Relaxed surfaces of GeBi2Te4 (R-3m)

Miller indices refer to the conventional cell with roughly a = 4.3 Å, c = 41.8 Å. A slab's termination, or an adsorbate's site, needn't be the most stable one. Unless it was free, the lattice is the bulk crystal's, which may come from another functional.

A (0001) slab (2 Bi, 1 Ge and 4 Te atoms), relaxed in r2SCAN+D4:
7
Lattice="4.3424 0 0 -2.1712 3.7606 0 0 0 25.4253" pbc="T T F"
Te 0 0 7.247
Bi 0 2.507 8.962
Te 2.171 1.254 11.071
Ge 0 0 12.713
Te 0 2.507 14.354
Bi 2.171 1.254 16.463
Te 0 0 18.178
